Relaxed crystal structures

KAgCu2Cl4 (I222), relaxed in r2SCAN+rVV10:
{"group": "I222", "cell": {"a": 6.681, "b": 7.37, "c": 7.581}, "sites": [["K", "2a", 0, 0, 0], ["Ag", "2c", 0, 0, 0.5], ["Cu", "4j", 0, 0.5, 0.1699], ["Cl", "8k", 0.2456, 0.3153, 0.8097]]}

K4AgI2Cl (R-3m), relaxed in r2SCAN+rVV10:
{"group": "R-3m", "cell": {"a": 4.752, "c": 47.538}, "sites": [["Ag", "3a", 0, 0, 0], ["Cl", "3b", 0, 0, 0.5], ["I", "6c", 0, 0, 0.2457], ["K", "6c", 0, 0, 0.3765], ["K", "6c", 0, 0, 0.1321]]}

CsRb4AgBi2 (R-3m), relaxed in r2SCAN+rVV10:
{"group": "R-3m", "cell": {"a": 6.277, "c": 30.226}, "sites": [["Ag", "3a", 0, 0, 0], ["Cs", "3b", 0, 0, 0.5], ["Bi", "6c", 0, 0, 0.0905], ["Rb", "6c", 0, 0, 0.3648], ["Rb", "6c", 0, 0, 0.2172]]}

Cs4RbAgBi2 (R-3m), relaxed in r2SCAN+rVV10:
{"group": "R-3m", "cell": {"a": 6.489, "c": 30.4}, "sites": [["Ag", "3a", 0, 0, 0], ["Rb", "3b", 0, 0, 0.5], ["Bi", "6c", 0, 0, 0.0903], ["Cs", "6c", 0, 0, 0.3616], ["Cs", "6c", 0, 0, 0.2166]]}

Cs2RbAgI4 (I-42m), relaxed in r2SCAN+rVV10:
{"group": "I-42m", "cell": {"a": 8.898, "c": 8.7}, "sites": [["Ag", "2a", 0, 0, 0], ["Rb", "2b", 0, 0, 0.5], ["Cs", "4c", 0, 0.5, 0], ["I", "8i", 0.1865, 0.1865, 0.1997]]}

Cs4AgI3 (Pm-3m), relaxed in r2SCAN+rVV10:
{"group": "Pm-3m", "cell": {"a": 7.64}, "sites": [["Ag", "1a", 0, 0, 0], ["I", "3c", 0, 0.5, 0.5], ["Cs", "1b", 0.5, 0.5, 0.5], ["Cs", "3d", 0.5, 0, 0]]}

FrCs4AgBi2 (R-3m), relaxed in r2SCAN+rVV10:
{"group": "R-3m", "cell": {"a": 6.527, "c": 30.642}, "sites": [["Ag", "3a", 0, 0, 0], ["Fr", "3b", 0, 0, 0.5], ["Bi", "6c", 0, 0, 0.0894], ["Cs", "6c", 0, 0, 0.3611], ["Cs", "6c", 0, 0, 0.217]]}

FrCs2AgAt4 (I-42m), relaxed in r2SCAN+rVV10:
{"group": "I-42m", "cell": {"a": 9.148, "c": 9.229}, "sites": [["Ag", "2a", 0, 0, 0], ["Fr", "2b", 0, 0, 0.5], ["Cs", "4c", 0, 0.5, 0], ["At", "8i", 0.1911, 0.1911, 0.1867]]}

Fr2CsAgAt4 (I-42m), relaxed in r2SCAN+rVV10:
{"group": "I-42m", "cell": {"a": 9.252, "c": 9.167}, "sites": [["Ag", "2a", 0, 0, 0], ["Cs", "2b", 0, 0, 0.5], ["Fr", "4c", 0, 0.5, 0], ["At", "8i", 0.1872, 0.1872, 0.1918]]}

Fr4CsAgBi2 (R-3m), relaxed in r2SCAN+rVV10:
{"group": "R-3m", "cell": {"a": 6.598, "c": 30.882}, "sites": [["Ag", "3a", 0, 0, 0], ["Cs", "3b", 0, 0, 0.5], ["Bi", "6c", 0, 0, 0.0891], ["Fr", "6c", 0, 0, 0.3625], ["Fr", "6c", 0, 0, 0.2166]]}

FrCs2AgAt4 (I-42m), relaxed in r2SCAN:
{"group": "I-42m", "cell": {"a": 9.334, "c": 9.421}, "sites": [["Ag", "2a", 0, 0, 0], ["Fr", "2b", 0, 0, 0.5], ["Cs", "4c", 0, 0.5, 0], ["At", "8i", 0.1878, 0.1878, 0.1831]]}

Cs3AgI4 (I-43m), relaxed in r2SCAN+rVV10:
{"group": "I-43m", "cell": {"a": 8.934}, "sites": [["Ag", "2a", 0, 0, 0], ["Cs", "6b", 0, 0.5, 0.5], ["I", "8c", 0.1891, 0.1891, 0.1891]]}

FrCs2AgAt4 (Cm), relaxed in r2SCAN:
{"group": "Cm", "cell": {"a": 9.511, "b": 12.453, "c": 9.206, "beta": 130.54}, "sites": [["Ag", "2a", 0, 0, 0.3927], ["At", "2a", 0.0045, 0, 0.7307], ["At", "2a", 0.6211, 0, 0.0108], ["At", "4b", 0.6895, 0.3085, 0.3962], ["Fr", "2a", 0.4615, 0, 0.3088], ["Cs", "4b", 0.7731, 0.2303, 0.8487]]}

FrCs2AgAt4 (Cm), relaxed in r2SCAN+rVV10:
{"group": "Cm", "cell": {"a": 9.332, "b": 12.258, "c": 8.998, "beta": 130.38}, "sites": [["Ag", "2a", 0, 0, 0.3927], ["At", "2a", 0.0048, 0, 0.7349], ["At", "2a", 0.6161, 0, 0.0045], ["At", "4b", 0.6924, 0.3062, 0.3951], ["Fr", "2a", 0.4635, 0, 0.3118], ["Cs", "4b", 0.7721, 0.231, 0.8496]]}

FrCs2AgAt4 (I-4m2), relaxed in r2SCAN+rVV10:
{"group": "I-4m2", "cell": {"a": 4.709, "c": 34.109}, "sites": [["Fr", "2a", 0, 0, 0], ["Ag", "2c", 0, 0.5, 0.25], ["Cs", "4e", 0, 0, 0.1368], ["At", "4e", 0, 0, 0.4308], ["At", "4e", 0, 0, 0.3003]]}
